Relaxed point defects in ZnBeSe2 (Pmn21)

Each is one defect in a periodic cell, named by the atoms that it adds and removes. Nearby atoms may have rearranged, and its site needn't be the most stable one. Unless it was free, the lattice is the bulk crystal's, which may come from another functional.

One Se vacancy (Be12Se23Zn12, charge +2), loosely relaxed in r2SCAN:
47
Lattice="3.8085 -6.6636 6.2647 3.8085 -6.6636 -6.2647 7.6169 6.6636 0" pbc="T T T"
Se 9.509 -2.984 -4
Se 5.713 -2.898 -4
Se 7.539 -5.968 -3.876
Be 7.586 -3.89 -3.096
Be 11.408 -3.906 -3.109
Zn 5.747 -0.562 -3.131
Zn 6.066 -7.553 -3.005
Be 3.817 -3.333 -3.016
Zn 9.15 -0.885 -3.004
Se 7.612 -10.371 -0.878
Se 3.81 -3.719 -0.872
Se 7.617 -3.744 -0.854
Se 11.427 -3.738 -0.859
Se 7.613 2.914 -0.858
Se 5.703 -7.346 -0.692
Se 9.51 -7.346 -0.718
Se 1.949 -0.703 -0.683
Se 5.74 -0.681 -0.71
Se 9.543 -0.691 -0.695
Be 5.694 -9.47 -0.008
Be 9.535 -9.448 -0.026
Zn 3.808 -6.016 -0.04
Zn 7.63 -6.025 0.002
Zn 11.404 -6.018 -0.043
Be 1.873 -2.818 -0.016
Be 5.733 -2.782 0.006
Be 9.529 -2.815 0.014
Zn 7.631 0.635 0.009
Zn 3.852 0.654 -0.042
Be 5.709 3.836 -0.017
Se 5.722 -9.591 2.272
Se 1.874 -2.979 2.251
Se 5.704 -2.897 2.266
Se 9.53 -2.919 2.282
Se 3.803 -6.001 2.404
Se 7.631 -5.966 2.42
Se 11.491 -5.945 2.386
Se 7.599 0.672 2.423
Zn 5.737 -7.266 3.127
Be 3.827 -3.881 3.084
Be 7.612 -3.85 3.118
Zn 5.684 -0.608 3.117
Zn 9.489 -0.644 3.136
Be 11.419 -3.85 3.161
Se 7.613 -3.735 5.391
Se 9.5 -0.702 5.597
Zn 3.818 -6.053 5.69

One Se vacancy (Be12Se23Zn12, charge -2), relaxed in r2SCAN:
47
Lattice="3.8085 -6.6636 6.2647 3.8085 -6.6636 -6.2647 7.6169 6.6636 0" pbc="T T T"
Zn 3.764 -5.598 -4.802
Se 5.748 -2.795 -4.059
Se 9.484 -3.076 -4.043
Se 7.308 -6.055 -3.842
Se 7.923 0.653 -3.828
Be 3.798 -3.76 -3.418
Zn 5.032 -7.394 -3.262
Be 11.42 -3.979 -3.217
Be 7.554 -3.932 -3.205
Zn 10.184 -0.768 -3.245
Zn 5.881 -0.519 -3.184
Se 3.807 -3.787 -1.021
Se 7.615 -10.393 -0.887
Se 7.613 -3.757 -0.9
Se 11.446 -3.778 -0.91
Se 7.623 2.866 -0.909
Se 5.69 -7.315 -0.804
Se 9.556 -0.713 -0.78
Se 9.556 -7.298 -0.745
Se 5.688 -0.67 -0.741
Se 1.758 -0.657 -0.591
Be 5.752 -9.404 -0.093
Be 9.479 -9.426 -0.095
Be 1.931 -2.8 -0.081
Be 5.675 -2.812 -0.098
Be 9.551 -2.799 -0.051
Zn 7.597 -6.059 -0.039
Zn 11.538 -6.079 0
Zn 3.813 -6.039 -0.005
Zn 3.711 0.587 -0.019
Zn 7.655 0.579 -0.037
Be 5.697 3.859 -0.042
Se 5.692 -9.416 2.226
Se 1.901 -3.023 2.205
Se 5.68 -2.904 2.211
Se 9.558 -2.917 2.255
Se 3.804 -5.961 2.416
Se 7.654 -5.972 2.409
Se 7.587 0.554 2.414
Be 3.783 -3.851 3.142
Be 7.622 -3.851 3.073
Be 11.506 -3.891 3.072
Zn 5.521 -0.598 3.083
Zn 5.699 -7.207 3.273
Zn 9.563 -0.639 3.26
Se 7.599 -3.758 5.35
Se 9.685 -0.672 5.677

One Se vacancy (Be12Se23Zn12, charge +1, atomic moments summing to 0.4 μB), relaxed in r2SCAN:
47
Lattice="3.8085 -6.6636 6.2647 3.8085 -6.6636 -6.2647 7.6169 6.6636 0" pbc="T T T"
Se 9.521 -2.973 -3.997
Se 5.711 -2.886 -3.987
Se 7.403 -6.004 -3.824
Se 7.821 0.656 -3.834
Zn 5.369 -7.299 -3.196
Be 11.412 -3.931 -3.152
Zn 9.81 -0.678 -3.174
Be 7.591 -3.892 -3.116
Zn 5.817 -0.549 -3.127
Be 3.813 -3.376 -3.015
Se 3.811 -3.751 -0.863
Se 11.428 -3.767 -0.868
Se 7.615 -3.748 -0.857
Se 7.618 2.892 -0.867
Se 7.613 -10.401 -0.845
Se 5.709 -7.342 -0.76
Se 9.525 -7.347 -0.707
Se 1.942 -0.715 -0.683
Se 5.717 -0.684 -0.704
Se 9.558 -0.688 -0.742
Be 5.692 -9.447 -0.041
Be 9.527 -9.449 -0.014
Zn 3.828 -6.072 0.016
Zn 7.624 -6.036 -0.011
Zn 11.427 -6.034 0.013
Be 1.876 -2.84 0.004
Be 5.727 -2.79 0.008
Be 9.535 -2.802 -0.021
Zn 3.834 0.644 0.026
Zn 7.639 0.606 -0.008
Be 5.715 3.807 0.001
Se 5.725 -9.564 2.258
Se 1.86 -2.941 2.264
Se 5.695 -2.9 2.282
Se 9.55 -2.932 2.266
Se 3.8 -5.983 2.443
Se 7.662 -5.972 2.421
Se 7.566 0.629 2.42
Zn 5.747 -7.246 3.135
Be 3.798 -3.854 3.109
Be 7.621 -3.855 3.115
Be 11.448 -3.894 3.136
Zn 9.489 -0.65 3.132
Zn 5.585 -0.598 3.128
Se 7.606 -3.755 5.398
Se 9.506 -0.73 5.586
Zn 3.812 -6.077 5.888

One Se vacancy (Be12Se23Zn12, charge -1, atomic moments summing to 0.5 μB), relaxed in r2SCAN:
47
Lattice="3.8085 -6.6636 6.2647 3.8085 -6.6636 -6.2647 7.6169 6.6636 0" pbc="T T T"
Zn 3.807 -5.891 -5.33
Se 9.517 -2.984 -4.02
Se 5.732 -2.866 -4.044
Se 7.375 -6.02 -3.829
Se 7.855 0.644 -3.825
Zn 5.104 -7.252 -3.31
Be 3.8 -3.768 -3.341
Zn 10.121 -0.596 -3.304
Be 7.593 -3.899 -3.174
Be 11.42 -3.94 -3.198
Zn 5.833 -0.567 -3.163
Se 3.797 -3.795 -0.995
Se 7.615 -3.758 -0.879
Se 11.44 -3.779 -0.892
Se 7.62 2.882 -0.891
Se 7.611 -10.459 -0.818
Se 5.678 -7.328 -0.827
Se 9.571 -0.692 -0.812
Se 9.538 -7.326 -0.733
Se 5.699 -0.686 -0.729
Se 1.792 -0.64 -0.583
Be 5.728 -9.421 -0.08
Be 9.494 -9.447 -0.068
Be 5.685 -2.819 -0.072
Be 9.549 -2.784 -0.058
Zn 3.816 -6.054 0.014
Zn 7.584 -6.065 -0.039
Zn 11.49 -6.073 0.006
Be 1.906 -2.804 -0.04
Zn 3.772 0.606 0.004
Zn 7.662 0.583 -0.044
Be 5.712 3.868 -0.016
Se 5.701 -9.479 2.236
Se 1.89 -2.961 2.246
Se 5.679 -2.917 2.241
Se 9.547 -2.903 2.256
Se 3.795 -5.972 2.429
Se 7.644 -5.985 2.414
Se 7.585 0.593 2.409
Be 7.623 -3.857 3.09
Be 11.468 -3.894 3.089
Zn 5.559 -0.608 3.093
Be 3.782 -3.87 3.159
Zn 9.533 -0.626 3.238
Zn 5.701 -7.216 3.256
Se 7.612 -3.751 5.372
Se 9.663 -0.648 5.677

One Se vacancy (Be12Se23Zn12, charge -3, atomic moments summing to 0.5 μB), loosely relaxed in r2SCAN:
47
Lattice="3.8085 -6.6636 6.2647 3.8085 -6.6636 -6.2647 7.6169 6.6636 0" pbc="T T T"
Zn 3.806 -5.631 -4.317
Se 9.491 -3.08 -4.062
Se 5.756 -2.765 -4.046
Se 7.452 -6.051 -3.835
Zn 5.131 -7.391 -3.373
Be 3.798 -3.691 -3.348
Zn 10.095 -0.728 -3.338
Be 11.425 -3.974 -3.225
Be 7.577 -3.927 -3.22
Zn 5.825 -0.483 -3.2
Se 3.811 -3.766 -0.987
Se 7.613 -10.426 -0.867
Se 7.606 -3.763 -0.904
Se 11.447 -3.786 -0.919
Se 7.626 2.865 -0.916
Se 5.69 -7.336 -0.848
Se 9.556 -7.307 -0.752
Se 9.555 -0.719 -0.806
Se 5.691 -0.671 -0.748
Se 1.763 -0.664 -0.612
Be 5.765 -9.413 -0.094
Be 9.46 -9.437 -0.083
Zn 7.581 -6.08 -0.066
Be 1.937 -2.786 -0.079
Be 5.677 -2.8 -0.085
Be 9.545 -2.8 -0.072
Zn 7.66 0.572 -0.056
Be 5.683 3.849 -0.067
Zn 3.826 -6.051 -0.033
Zn 11.545 -6.092 -0.007
Zn 3.712 0.563 0.002
Se 5.673 -9.405 2.224
Se 1.91 -3.048 2.204
Se 5.688 -2.907 2.221
Se 9.535 -2.911 2.234
Se 7.597 -5.973 2.385
Se 11.603 -5.972 2.417
Se 3.796 -5.948 2.393
Se 7.638 0.568 2.391
Be 7.61 -3.864 3.069
Be 11.477 -3.874 3.056
Zn 5.614 -0.586 3.068
Be 3.783 -3.851 3.163
Zn 5.657 -7.217 3.27
Zn 9.572 -0.643 3.253
Se 7.582 -3.783 5.35
Se 9.67 -0.702 5.641

One Zn vacancy (Be12Se24Zn11, charge -2), loosely relaxed in r2SCAN:
47
Lattice="3.8085 -6.6636 6.2647 3.8085 -6.6636 -6.2647 7.6169 6.6636 0" pbc="T T T"
Se 3.805 -5.938 -3.979
Se 5.706 -2.906 -4.008
Se 9.518 -2.893 -3.992
Se 7.61 -5.979 -3.846
Zn 5.61 -7.224 -3.152
Be 7.619 -3.86 -3.17
Be 11.432 -3.855 -3.158
Zn 9.613 -0.556 -3.158
Be 3.802 -3.933 -3.147
Zn 5.699 -0.627 -3.136
Se 7.615 -10.432 -0.865
Se 3.814 -3.76 -0.86
Se 7.626 -3.757 -0.872
Se 11.44 -3.773 -0.871
Se 7.619 2.886 -0.883
Se 5.721 -7.342 -0.713
Se 9.564 -7.338 -0.704
Se 1.781 -0.664 -0.651
Se 5.704 -0.681 -0.703
Se 9.534 -0.701 -0.714
Be 9.453 -9.487 -0.066
Be 5.786 -9.478 -0.049
Zn 7.639 -6.054 -0.013
Zn 11.56 -6.108 -0.03
Zn 3.824 -6.042 0.018
Be 5.708 -2.798 -0.023
Be 9.544 -2.81 -0.015
Be 1.919 -2.74 -0.038
Zn 3.706 0.573 -0.04
Zn 7.631 0.618 -0.006
Be 5.686 3.902 -0.049
Se 5.719 -9.556 2.265
Se 1.904 -2.885 2.27
Se 5.714 -2.904 2.257
Se 9.522 -2.903 2.269
Se 3.802 -5.957 2.424
Se 7.595 -5.983 2.419
Se 11.42 -5.99 2.423
Se 7.622 0.68 2.426
Be 7.616 -3.868 3.118
Be 11.441 -3.873 3.1
Zn 5.698 -0.62 3.136
Zn 5.689 -7.294 3.242
Be 3.79 -3.833 3.194
Zn 9.527 -0.62 3.238
Se 7.605 -3.77 5.386
Se 9.667 -0.687 5.605

One Zn vacancy (Be12Se24Zn11, charge -1, atomic moments summing to 0.7 μB), relaxed in r2SCAN:
47
Lattice="3.8085 -6.6636 6.2647 3.8085 -6.6636 -6.2647 7.6169 6.6636 0" pbc="T T T"
Se 3.795 -5.935 -4.016
Se 5.713 -2.911 -4.005
Se 9.529 -2.9 -3.986
Se 7.603 -5.98 -3.845
Zn 5.593 -7.219 -3.158
Be 3.794 -3.929 -3.161
Be 7.619 -3.859 -3.162
Be 11.439 -3.853 -3.153
Zn 9.616 -0.561 -3.151
Zn 5.698 -0.632 -3.135
Se 7.619 -10.401 -0.87
Se 3.799 -3.752 -0.873
Se 7.629 -3.755 -0.868
Se 11.449 -3.758 -0.867
Se 7.623 2.86 -0.878
Se 5.718 -7.327 -0.718
Se 9.595 -7.345 -0.697
Se 1.733 -0.694 -0.676
Se 5.662 -0.693 -0.701
Se 9.528 -0.7 -0.712
Be 5.78 -9.46 -0.036
Be 9.489 -9.495 -0.037
Zn 7.645 -6.056 -0.007
Zn 11.565 -6.052 0.001
Zn 3.816 -6.034 0.01
Be 1.898 -2.782 -0.022
Be 5.698 -2.813 -0.021
Be 9.54 -2.807 -0.01
Zn 3.677 0.585 -0.016
Zn 7.599 0.587 0
Be 5.747 3.849 -0.011
Se 5.713 -9.558 2.261
Se 1.902 -2.882 2.269
Se 5.715 -2.906 2.256
Se 9.527 -2.902 2.275
Se 7.599 -5.977 2.429
Se 11.425 -5.993 2.428
Se 3.817 -5.939 2.424
Se 7.624 0.68 2.435
Be 7.617 -3.857 3.121
Be 11.441 -3.874 3.101
Zn 5.698 -0.623 3.133
Zn 5.692 -7.295 3.197
Be 3.791 -3.808 3.184
Zn 9.554 -0.604 3.18
Se 7.627 -3.755 5.395
Se 9.667 -0.708 5.575

One Be vacancy (Be11Se24Zn12, charge -2), relaxed in r2SCAN:
47
Lattice="3.8085 -6.6636 6.2647 3.8085 -6.6636 -6.2647 7.6169 6.6636 0" pbc="T T T"
Se 5.811 -2.898 -4.049
Se 9.56 -2.919 -4.009
Se 7.606 -5.986 -3.855
Se 3.793 -5.899 -3.813
Zn 5.609 -7.255 -3.174
Be 11.436 -3.866 -3.159
Be 7.616 -3.827 -3.214
Zn 5.727 -0.687 -3.181
Zn 9.595 -0.602 -3.184
Se 7.603 -3.758 -0.887
Se 11.396 -3.766 -0.89
Se 7.634 2.912 -0.88
Se 7.618 -10.405 -0.838
Se 3.811 -3.725 -0.804
Se 5.708 -7.333 -0.724
Se 9.537 -7.345 -0.729
Se 1.91 -0.69 -0.709
Se 5.724 -0.703 -0.723
Se 9.551 -0.694 -0.72
Zn 7.635 0.613 -0.053
Be 9.579 -9.451 0.024
Be 5.653 -9.428 0.02
Zn 3.825 -5.965 0.013
Zn 7.621 -6.045 -0.008
Zn 11.44 -6.043 0.009
Be 1.98 -2.816 0.016
Be 5.647 -2.828 0.012
Be 9.488 -2.802 -0.029
Zn 3.825 0.612 -0.018
Be 5.738 3.848 -0.022
Zn 7.639 -12.708 0.089
Se 5.611 -9.557 2.211
Se 1.907 -2.909 2.298
Se 5.705 -2.916 2.303
Se 9.474 -2.91 2.257
Se 7.599 -6.009 2.423
Se 11.422 -5.965 2.426
Se 7.614 0.683 2.392
Se 3.795 -5.97 2.453
Zn 5.675 -7.365 3.108
Be 7.606 -3.888 3.104
Be 11.433 -3.818 3.059
Zn 5.697 -0.617 3.117
Zn 9.509 -0.626 3.13
Be 3.792 -3.867 3.171
Se 7.645 -3.766 5.367
Se 9.535 -0.696 5.554

One Be vacancy (Be11Se24Zn12, charge -1, atomic moments summing to 0.7 μB), relaxed in r2SCAN:
47
Lattice="3.8085 -6.6636 6.2647 3.8085 -6.6636 -6.2647 7.6169 6.6636 0" pbc="T T T"
Se 5.823 -2.925 -4.065
Se 9.559 -2.875 -4.008
Se 7.634 -5.968 -3.861
Se 3.805 -5.899 -3.846
Be 11.429 -3.852 -3.158
Be 7.635 -3.826 -3.179
Zn 5.692 -0.699 -3.163
Zn 5.665 -7.228 -3.141
Zn 9.538 -0.565 -3.143
Se 7.611 -10.411 -0.853
Se 7.61 -3.761 -0.873
Se 11.398 -3.765 -0.895
Se 7.634 2.908 -0.881
Se 3.808 -3.735 -0.832
Se 9.543 -7.355 -0.719
Se 5.708 -7.335 -0.711
Se 1.913 -0.697 -0.713
Se 5.73 -0.713 -0.725
Se 9.554 -0.683 -0.712
Zn 7.638 -12.706 0.039
Be 9.575 -9.479 -0.008
Be 5.647 -9.449 0.016
Zn 3.833 -5.962 0.029
Zn 7.63 -6.049 -0.012
Zn 11.439 -6.037 0.002
Be 1.976 -2.828 0.016
Be 5.651 -2.845 0.008
Be 9.5 -2.804 -0.029
Zn 3.833 0.603 -0.025
Zn 7.636 0.615 -0.036
Be 5.749 3.853 -0.024
Se 5.6 -9.584 2.212
Se 1.898 -2.887 2.297
Se 5.713 -2.919 2.29
Se 9.462 -2.911 2.252
Se 7.603 -6.008 2.415
Se 11.391 -5.973 2.419
Se 7.606 0.692 2.402
Se 3.798 -5.973 2.457
Zn 5.684 -7.362 3.112
Be 7.6 -3.886 3.116
Be 11.396 -3.809 3.071
Zn 5.701 -0.627 3.128
Zn 9.505 -0.623 3.125
Be 3.797 -3.851 3.156
Se 7.653 -3.771 5.379
Se 9.529 -0.69 5.552

One interstitial Se atom (Be12Se25Zn12, charge -2), loosely relaxed in r2SCAN:
49
Lattice="3.8085 -6.6636 6.2647 3.8085 -6.6636 -6.2647 7.6169 6.6636 0" pbc="T T T"
Se 9.496 -2.917 -4.069
Se 7.625 -5.993 -3.961
Se 5.772 -2.828 -4.027
Se 3.859 -5.963 -3.801
Be 7.624 -3.898 -3.263
Zn 5.713 -0.477 -3.198
Zn 5.759 -7.271 -3.1
Be 3.958 -3.819 -3.107
Be 11.342 -3.806 -3.105
Zn 9.59 -0.679 -3.122
Se 7.626 -3.815 -1.089
Se 7.539 -10.478 -0.759
Se 3.874 -3.713 -0.834
Se 11.425 -3.733 -0.84
Se 5.721 -0.598 -0.789
Se 7.709 2.88 -0.799
Se 5.71 -7.368 -0.671
Se 9.523 -7.342 -0.726
Se 1.902 -0.699 -0.733
Se 9.567 -0.672 -0.709
Zn 7.614 -5.992 -0.075
Zn 3.795 0.669 -0.12
Be 5.721 3.854 -0.085
Zn 7.611 -12.769 0.045
Be 5.694 -9.499 0.047
Be 9.502 -9.448 -0.029
Zn 3.806 -5.987 0.025
Zn 11.435 -6.011 -0.015
Be 1.937 -2.823 0.008
Zn 7.656 0.604 0.103
Be 5.907 -2.663 0.169
Be 9.454 -2.701 0.313
Se 7.627 -2.215 1.513
Se 5.973 -9.525 2.312
Se 1.731 -2.865 2.293
Se 11.56 -5.993 2.417
Se 7.565 -5.835 2.359
Se 10.235 -2.972 2.398
Se 3.685 -6.004 2.454
Se 5.055 -2.961 2.471
Se 7.608 0.804 2.524
Be 7.112 -3.71 2.987
Zn 5.7 -7.215 3.091
Zn 9.477 -0.81 3.096
Zn 5.718 -0.674 3.075
Be 11.859 -3.917 3.231
Be 3.418 -3.962 3.285
Se 7.552 -3.705 5.301
Se 9.51 -0.707 5.542

One interstitial Se atom (Be12Se25Zn12, charge -1, atomic moments summing to 0.7 μB), relaxed in r2SCAN:
49
Lattice="3.8085 -6.6636 6.2647 3.8085 -6.6636 -6.2647 7.6169 6.6636 0" pbc="T T T"
Se 5.773 -2.859 -3.999
Se 9.453 -2.868 -4.044
Se 7.556 -5.974 -3.861
Se 3.836 -6.004 -3.843
Be 7.595 -3.867 -3.18
Be 11.321 -3.792 -3.169
Zn 9.479 -0.589 -3.177
Zn 5.695 -7.3 -3.062
Be 4.019 -3.919 -3.097
Zn 5.657 -0.562 -3.116
Se 7.56 -3.777 -0.952
Se 11.405 -3.759 -0.919
Se 7.618 2.878 -0.862
Se 7.568 -10.433 -0.837
Se 3.808 -3.788 -0.848
Se 9.51 -0.663 -0.766
Se 9.488 -7.352 -0.712
Se 1.868 -0.711 -0.733
Se 5.698 -0.692 -0.698
Se 5.681 -7.378 -0.643
Be 5.669 3.845 -0.062
Zn 7.588 -12.73 -0.005
Be 9.48 -9.46 -0.004
Zn 7.588 -6.01 -0.024
Zn 11.39 -6.013 -0.035
Be 1.871 -2.814 -0.02
Be 5.674 -2.816 0.02
Zn 3.771 0.593 -0.008
Zn 7.62 0.601 0.041
Be 5.698 -9.503 0.052
Zn 3.77 -6.054 0.08
Be 9.537 -2.722 0.137
Se 8.166 -2.437 1.929
Se 10.87 -2.362 2.014
Se 6.065 -9.632 2.328
Se 1.757 -2.862 2.257
Se 5.316 -2.875 2.321
Se 7.53 -5.957 2.413
Se 11.391 -5.943 2.398
Se 7.534 0.811 2.441
Se 3.717 -5.849 2.491
Zn 5.616 -7.308 3.088
Be 7.203 -3.89 3.145
Zn 5.674 -0.588 3.114
Zn 9.434 -0.634 3.145
Be 11.77 -3.9 3.166
Be 3.556 -3.811 3.177
Se 7.532 -3.783 5.393
Se 9.478 -0.709 5.554

One interstitial Zn atom (Be12Se24Zn13, charge +2), relaxed in r2SCAN:
49
Lattice="3.8085 -6.6636 6.2647 3.8085 -6.6636 -6.2647 7.6169 6.6636 0" pbc="T T T"
Se 5.71 -2.928 -4
Se 9.514 -2.914 -4.004
Se 3.802 -5.978 -3.838
Se 7.598 -5.971 -3.828
Be 3.807 -3.871 -3.157
Be 7.607 -3.855 -3.175
Be 11.419 -3.791 -3.166
Zn 5.724 -0.656 -3.179
Zn 9.506 -0.616 -3.209
Zn 5.695 -7.281 -3.124
Se 7.621 -10.419 -0.861
Se 3.771 -3.78 -0.878
Se 7.616 -3.799 -0.865
Se 11.458 -3.774 -0.908
Se 7.62 3.01 -0.904
Se 5.706 -7.363 -0.706
Se 9.542 -7.363 -0.675
Se 1.936 -0.675 -0.698
Se 5.732 -0.702 -0.702
Se 9.513 -0.704 -0.729
Be 5.634 -2.885 -0.076
Be 9.594 -2.88 -0.097
Zn 7.632 0.798 -0.115
Zn 7.64 -12.703 0.007
Be 5.729 -9.463 -0.016
Be 9.526 -9.48 -0.011
Zn 3.832 -6.051 0.016
Zn 7.617 -6.105 0.042
Zn 11.441 -6.039 -0.004
Be 1.926 -2.765 -0.002
Zn 3.808 0.645 0.029
Be 5.684 3.88 -0.012
Zn 7.616 -1.571 1.014
Se 9.486 -2.889 2.245
Se 5.728 -9.561 2.255
Se 1.894 -2.905 2.264
Se 5.745 -2.902 2.258
Se 3.819 -5.964 2.424
Se 11.407 -5.956 2.419
Se 7.608 0.648 2.39
Se 7.621 -6.001 2.453
Be 11.545 -3.88 3.121
Zn 5.707 -7.294 3.153
Be 3.696 -3.9 3.175
Be 7.62 -3.925 3.165
Zn 5.637 -0.592 3.21
Zn 9.574 -0.58 3.211
Se 7.627 -3.756 5.405
Se 9.531 -0.68 5.588

One interstitial Be atom (Be13Se24Zn12, charge +2), relaxed in r2SCAN:
49
Lattice="3.8085 -6.6636 6.2647 3.8085 -6.6636 -6.2647 7.6169 6.6636 0" pbc="T T T"
Se 5.7 -2.961 -4.042
Se 9.503 -2.946 -4.042
Se 3.776 -5.982 -3.864
Se 7.602 -5.983 -3.862
Zn 5.699 -7.295 -3.166
Be 7.608 -3.886 -3.177
Be 11.43 -3.866 -3.195
Be 3.811 -3.886 -3.139
Zn 5.691 -0.8 -3.059
Zn 9.657 -0.755 -3.106
Se 7.614 -10.419 -0.895
Se 3.813 -3.751 -0.886
Se 7.613 -3.742 -0.906
Se 11.427 -3.748 -0.913
Se 7.633 2.926 -0.888
Se 5.709 -7.365 -0.741
Se 9.536 -7.359 -0.729
Se 1.924 -0.688 -0.702
Se 5.718 -0.683 -0.697
Se 9.516 -0.679 -0.726
Zn 7.609 -6.046 -0.162
Be 5.721 -9.468 -0.062
Zn 3.824 -6.037 -0.069
Zn 11.45 -6.042 -0.136
Be 9.519 -2.8 -0.13
Be 5.71 3.847 -0.05
Zn 7.643 -12.685 -0.014
Be 9.503 -9.472 -0.048
Be 1.927 -2.805 -0.013
Be 5.706 -2.808 -0.037
Zn 3.818 0.64 -0.008
Zn 7.621 0.644 -0.048
Se 5.752 -9.574 2.226
Be 9.517 -5.029 2.211
Se 1.903 -2.918 2.247
Se 5.682 -2.886 2.235
Se 9.526 -2.885 2.225
Se 3.864 -5.962 2.366
Se 11.41 -5.961 2.379
Se 7.622 -5.95 2.364
Se 7.589 0.688 2.374
Be 3.802 -3.847 3.106
Be 11.543 -3.804 3.15
Zn 5.692 -0.611 3.109
Zn 5.582 -7.392 3.2
Be 7.491 -3.786 3.152
Zn 9.53 -0.385 3.205
Se 7.609 -3.746 5.378
Se 9.556 -0.697 5.561

One interstitial Be atom (Be13Se24Zn12, charge +1, atomic moments summing to 0.5 μB), relaxed in r2SCAN:
49
Lattice="3.8085 -6.6636 6.2647 3.8085 -6.6636 -6.2647 7.6169 6.6636 0" pbc="T T T"
Se 5.701 -2.935 -4.034
Se 9.512 -2.923 -4.038
Se 7.596 -5.975 -3.862
Se 3.791 -5.978 -3.847
Be 7.609 -3.867 -3.181
Be 11.435 -3.855 -3.192
Zn 5.701 -7.291 -3.133
Be 3.807 -3.872 -3.144
Zn 5.69 -0.731 -3.074
Zn 9.626 -0.715 -3.092
Se 7.616 -10.444 -0.891
Se 3.801 -3.763 -0.883
Se 7.589 -3.72 -0.922
Se 11.467 -3.701 -0.928
Se 7.622 2.929 -0.864
Se 9.533 -7.422 -0.789
Se 5.773 -7.327 -0.713
Se 1.912 -0.684 -0.709
Se 5.717 -0.691 -0.696
Se 9.537 -0.706 -0.702
Be 5.744 -9.441 -0.055
Zn 7.724 -5.993 -0.08
Zn 11.314 -5.961 -0.052
Be 9.525 -2.879 -0.06
Zn 7.606 -12.719 -0.006
Be 9.503 -9.499 -0.049
Zn 3.842 -6.061 -0.043
Be 1.922 -2.796 -0.015
Be 5.695 -2.815 -0.037
Zn 3.82 0.627 -0.009
Zn 7.641 0.626 -0.043
Be 5.7 3.879 -0.042
Be 9.533 -5.068 1.651
Se 5.725 -9.584 2.24
Se 1.913 -2.907 2.25
Se 5.705 -2.912 2.239
Se 9.523 -2.882 2.259
Se 3.829 -5.973 2.395
Se 7.615 -5.962 2.428
Se 7.608 0.696 2.382
Se 11.423 -5.971 2.459
Be 3.81 -3.857 3.106
Zn 5.699 -0.618 3.064
Zn 5.603 -7.368 3.174
Be 7.555 -3.82 3.153
Be 11.481 -3.825 3.162
Zn 9.515 -0.469 3.213
Se 7.615 -3.762 5.392
Se 9.474 -0.656 5.589

Se in place of one Zn atom (Be12Se25Zn11, charge +2), relaxed in r2SCAN:
48
Lattice="3.8085 -6.6636 6.2647 3.8085 -6.6636 -6.2647 7.6169 6.6636 0" pbc="T T T"
Se 9.526 -2.951 -3.987
Se 5.719 -2.905 -4.002
Se 3.804 -6.027 -3.758
Se 7.61 -5.973 -3.834
Be 3.81 -3.79 -3.182
Zn 5.796 -7.353 -3.121
Be 7.606 -3.867 -3.127
Be 11.431 -3.882 -3.134
Zn 9.424 -0.701 -3.113
Zn 5.697 -0.621 -3.138
Se 7.64 -10.192 -0.929
Se 3.81 -3.76 -0.898
Se 7.621 -3.748 -0.871
Se 11.434 -3.731 -0.869
Se 7.613 2.885 -0.867
Se 5.711 -7.312 -0.709
Se 9.556 -7.321 -0.716
Se 1.992 -0.76 -0.725
Se 5.695 -0.7 -0.719
Se 9.531 -0.684 -0.705
Se 7.623 -12.78 -0.016
Be 5.665 -9.41 -0.004
Be 9.584 -9.403 0.014
Zn 3.803 -6.032 0.021
Zn 7.635 -6.021 -0.001
Zn 11.396 -5.964 0.03
Be 1.883 -2.927 0.007
Be 5.727 -2.809 -0.02
Be 9.516 -2.8 -0.017
Zn 7.605 0.597 0.002
Zn 3.887 0.681 0.039
Be 5.732 3.744 0.035
Se 5.703 -9.574 2.259
Se 1.898 -2.935 2.257
Se 5.719 -2.903 2.252
Se 9.532 -2.921 2.263
Se 7.618 -5.971 2.425
Se 11.423 -5.975 2.428
Se 7.6 0.681 2.423
Se 3.796 -5.959 2.455
Zn 5.704 -7.275 3.032
Zn 9.506 -0.631 3.039
Be 7.617 -3.855 3.096
Be 11.422 -3.865 3.124
Be 3.828 -3.821 3.078
Zn 5.703 -0.632 3.124
Se 7.62 -3.736 5.384
Se 9.431 -0.792 5.538

Se in place of one Be atom (Be11Se25Zn12, charge +2), relaxed in r2SCAN:
48
Lattice="3.8085 -6.6636 6.2647 3.8085 -6.6636 -6.2647 7.6169 6.6636 0" pbc="T T T"
Se 6.008 -2.766 -4.109
Se 9.571 -2.908 -4.01
Se 3.79 -6.153 -3.926
Se 7.627 -5.957 -3.857
Zn 5.821 -7.319 -3.11
Se 3.796 -3.858 -3.142
Be 7.736 -3.883 -3.122
Be 11.435 -3.875 -3.149
Zn 9.384 -0.686 -3.078
Zn 5.723 -0.53 -3.099
Se 7.631 -3.772 -0.872
Se 11.409 -3.764 -0.891
Se 7.594 2.898 -0.87
Se 7.626 -10.396 -0.84
Se 5.734 -7.349 -0.717
Se 9.541 -7.338 -0.729
Se 1.941 -0.713 -0.694
Se 5.719 -0.703 -0.703
Se 9.508 -0.714 -0.694
Se 3.809 -3.818 -0.599
Zn 7.628 -12.71 -0.179
Be 5.668 -9.466 -0.12
Be 9.581 -9.444 -0.117
Zn 7.644 -6.048 -0.002
Zn 11.44 -6.035 -0.018
Be 1.801 -2.788 0.027
Be 5.812 -2.775 0.031
Be 9.514 -2.826 -0.013
Zn 3.827 0.634 -0.006
Zn 7.621 0.62 0.007
Be 5.709 3.853 -0.022
Zn 3.807 -6.189 0.081
Se 5.412 -9.425 2.157
Se 1.906 -2.912 2.287
Se 5.697 -2.9 2.287
Se 9.463 -2.905 2.256
Se 7.617 -5.978 2.409
Se 11.432 -5.937 2.407
Se 7.612 0.693 2.413
Se 3.775 -5.97 2.473
Be 7.596 -3.865 3.101
Be 11.29 -3.865 3.145
Be 3.812 -3.849 3.134
Zn 5.717 -0.607 3.121
Zn 9.474 -0.64 3.139
Zn 5.717 -7.195 3.172
Se 7.636 -3.767 5.365
Se 9.515 -0.704 5.56
